Relaxed point defects in Co5Al3 (P4/mmm)

Each is one defect in a periodic cell, named by the atoms that it adds and removes. Nearby atoms may have rearranged, and its site needn't be the most stable one. Unless it was free, the lattice is the bulk crystal's, which may come from another functional.

One interstitial H atom (Al6Co10H, net moment 10.6 μB), relaxed in r2SCAN with the lattice free:
17
Lattice="0 0 -5.7152 -5.6631 0 8.5727 0 5.6732 -8.5727" pbc="T T T"
Co -1.368 4.315 -7.141
Al -2.826 2.851 -5.712
Co -1.375 1.399 -4.284
Co -4.285 4.315 -4.284
Co -1.417 4.251 -4.284
Al -2.826 2.851 -2.855
Co -5.658 5.664 -2.665
Co -1.422 1.432 -1.426
Co -4.236 4.251 -1.426
Co -5.658 5.664 -0.188
Al -2.826 0.011 0.003
Al -5.658 2.853 0.013
Co -4.231 1.432 1.431
Al -5.658 2.853 2.85
Al -2.826 0.011 2.86
H -5.658 0.403 4.289
Co -4.277 1.399 4.289
